Relaxed point defects in GaO (Aea2)

Each is one defect in a periodic cell, named by the atoms that it adds and removes. Nearby atoms may have rearranged, and its site needn't be the most stable one. Unless it was free, the lattice is the bulk crystal's, which may come from another functional.

O in place of one Ga atom (Ga31O33, charge -1), loosely relaxed in r2SCAN:
64
Lattice="0 0 10.1032 -10.943 0 0 -5.4715 -8.4013 5.0516" pbc="T T T"
O -7.489 -2.486 2.004
O -2.05 -2.481 1.98
O -10.271 -1.651 1.971
O -4.731 -1.721 2.13
Ga -11.326 -3.061 2.691
Ga -8.618 -1.148 2.729
Ga -5.859 -3.079 2.792
Ga -3.053 -1.108 2.794
O -7.522 -6.716 4.496
O -4.876 -5.757 4.523
O -10.237 -5.576 4.505
O -11.691 -2.463 4.471
O -8.901 -1.675 4.522
O -13.213 -6.8 4.554
O -6.152 -2.498 4.558
O -3.411 -1.593 4.587
Ga -5.84 -7.214 5.214
Ga -14.053 -5.333 5.168
Ga -8.594 -5.306 5.193
Ga -2.384 -3.042 5.243
Ga -7.813 -3.059 5.289
Ga -10.575 -1.173 5.263
Ga -5.108 -1.099 5.274
O -10.931 -7.707 5.813
O -6.118 -6.696 7.023
O -14.314 -5.814 7.015
O -8.834 -5.827 7.025
O -10.239 -1.789 7.023
O -11.409 -7.247 7.146
O -7.48 -2.513 7.078
O -2.069 -2.543 7.061
O -4.771 -1.635 7.068
Ga -13.327 -7.299 7.621
Ga -10.566 -5.504 7.644
Ga -7.797 -7.213 7.746
Ga -5.055 -5.315 7.77
Ga -11.355 -3.146 7.76
Ga -5.822 -2.987 7.844
Ga -8.592 -1.152 7.779
Ga -3.107 -1.135 7.806
O -12.892 -6.64 9.388
O -7.443 -6.687 9.537
O -10.187 -5.913 9.481
O -4.732 -5.904 9.539
O -11.708 -2.524 9.531
O -8.985 -1.738 9.547
O -6.222 -2.312 9.6
O -3.51 -1.595 9.632
Ga -5.807 -7.264 10.298
Ga -11.311 -7.212 10.28
Ga -14.011 -5.372 10.27
Ga -8.562 -5.352 10.27
Ga -7.851 -3.022 10.321
Ga -2.425 -3.026 10.315
Ga -10.619 -1.142 10.271
Ga -5.113 -1.122 10.538
O -11.721 -6.649 12.043
O -14.431 -5.93 12.034
O -8.955 -5.925 12.027
O -6.201 -6.724 12.076
Ga -7.866 -7.241 12.82
Ga -5.121 -5.355 12.794
Ga -13.316 -7.249 12.905
Ga -10.596 -5.339 12.857

O in place of one Ga atom (Ga31O33, charge -3), loosely relaxed in r2SCAN:
64
Lattice="0 0 10.1032 -10.943 0 0 -5.4715 -8.4013 5.0516" pbc="T T T"
O -2.056 -2.428 1.924
O -10.278 -1.565 1.943
O -4.829 -1.566 1.859
O -7.557 -2.459 1.958
Ga -3.153 -1.07 2.643
Ga -11.324 -2.958 2.684
Ga -5.875 -2.966 2.674
Ga -8.61 -1.048 2.698
O -11.723 -2.368 4.446
O -6.237 -2.319 4.415
O -3.515 -1.658 4.408
O -8.973 -1.677 4.464
O -7.588 -6.753 4.615
O -4.931 -5.672 4.641
O -10.294 -5.472 4.625
O -13.224 -6.909 4.876
Ga -14.052 -5.362 5.237
Ga -7.819 -3.011 5.193
Ga -2.408 -3.011 5.203
Ga -5.849 -7.192 5.255
Ga -8.622 -5.276 5.274
Ga -10.586 -1.104 5.274
Ga -5.115 -1.062 5.267
O -4.665 -1.904 6.902
O -7.461 -2.509 6.986
O -1.946 -2.433 6.959
O -10.16 -1.672 7.033
O -6.111 -6.792 7.108
O -14.301 -5.756 7.126
O -8.809 -5.727 7.132
O -11.431 -6.99 7.395
Ga -13.199 -7.211 7.706
Ga -11.268 -3.073 7.731
Ga -5.859 -3.127 7.736
Ga -7.84 -7.189 7.793
Ga -10.599 -5.43 7.752
Ga -5.054 -5.385 7.836
Ga -3.142 -1.175 7.77
Ga -8.478 -1.087 7.78
O -11.646 -2.512 9.521
O -3.433 -1.866 9.497
O -8.958 -1.754 9.526
O -7.531 -6.73 9.62
O -4.806 -5.85 9.65
O -6.221 -2.659 9.556
O -13.063 -6.813 9.656
O -10.282 -5.795 9.652
Ga -5.103 -1.258 10.143
Ga -10.584 -1.106 10.23
Ga -2.322 -3.162 10.29
Ga -7.898 -3.086 10.313
Ga -11.372 -7.165 10.392
Ga -5.858 -7.207 10.416
Ga -8.618 -5.363 10.374
Ga -14.041 -5.458 10.496
O -6.273 -6.659 12.184
O -11.723 -6.512 12.155
O -14.494 -5.853 12.214
O -8.951 -5.873 12.164
Ga -7.933 -7.257 12.921
Ga -5.132 -5.274 12.878
Ga -10.578 -5.237 12.95
Ga -12.508 -7.636 13.474
O -10.87 -8.349 14.054

O in place of one Ga atom (Ga31O33, charge -2, atomic moments summing to 0.7 μB), loosely relaxed in r2SCAN:
64
Lattice="0 0 10.1032 -10.943 0 0 -5.4715 -8.4013 5.0516" pbc="T T T"
O -2.067 -2.438 1.934
O -4.854 -1.63 1.935
O -10.296 -1.449 1.931
O -7.601 -2.479 1.954
Ga -5.942 -3.028 2.71
Ga -11.319 -2.827 2.675
Ga -3.18 -1.113 2.696
Ga -8.605 -1.035 2.706
O -10.389 -5.549 4.419
O -9.035 -1.702 4.446
O -11.754 -2.41 4.457
O -6.299 -2.385 4.453
O -3.55 -1.695 4.451
O -7.651 -6.714 4.556
O -4.948 -5.691 4.619
O -13.272 -6.948 4.774
Ga -5.922 -7.175 5.212
Ga -14.095 -5.399 5.244
Ga -2.442 -3.052 5.231
Ga -7.916 -3.021 5.214
Ga -8.715 -5.311 5.258
Ga -10.641 -1.12 5.275
Ga -5.165 -1.116 5.294
O -4.706 -1.904 6.945
O -7.492 -2.472 6.991
O -1.992 -2.452 6.979
O -10.227 -1.746 7.012
O -11.537 -6.881 7.15
O -6.185 -6.788 7.058
O -14.366 -5.82 7.11
O -8.901 -5.797 7.082
Ga -11.33 -3.111 7.747
Ga -5.89 -3.15 7.73
Ga -8.58 -1.089 7.737
Ga -13.211 -7.212 7.752
Ga -7.88 -7.228 7.768
Ga -10.653 -5.453 7.8
Ga -5.108 -5.413 7.813
Ga -3.182 -1.17 7.799
O -5.124 -0.012 9.158
O -6.23 -2.664 9.549
O -3.387 -1.961 9.5
O -8.913 -1.604 9.53
O -7.508 -6.71 9.567
O -10.272 -5.893 9.644
O -4.789 -5.886 9.611
O -11.581 -2.548 9.558
O -12.991 -6.797 9.663
Ga -5.026 -1.422 10.218
Ga -10.606 -1.052 10.201
Ga -8.592 -5.337 10.26
Ga -2.26 -3.214 10.302
Ga -7.931 -3.029 10.28
Ga -5.855 -7.221 10.389
Ga -11.368 -7.209 10.522
Ga -14.043 -5.467 10.469
O -8.831 -5.772 12.091
O -6.253 -6.716 12.168
O -14.505 -5.867 12.169
O -11.555 -6.485 12.269
Ga -10.443 -5.021 12.684
Ga -5.134 -5.311 12.847
Ga -7.936 -7.255 12.857
Ga -11.641 -6.972 14.175
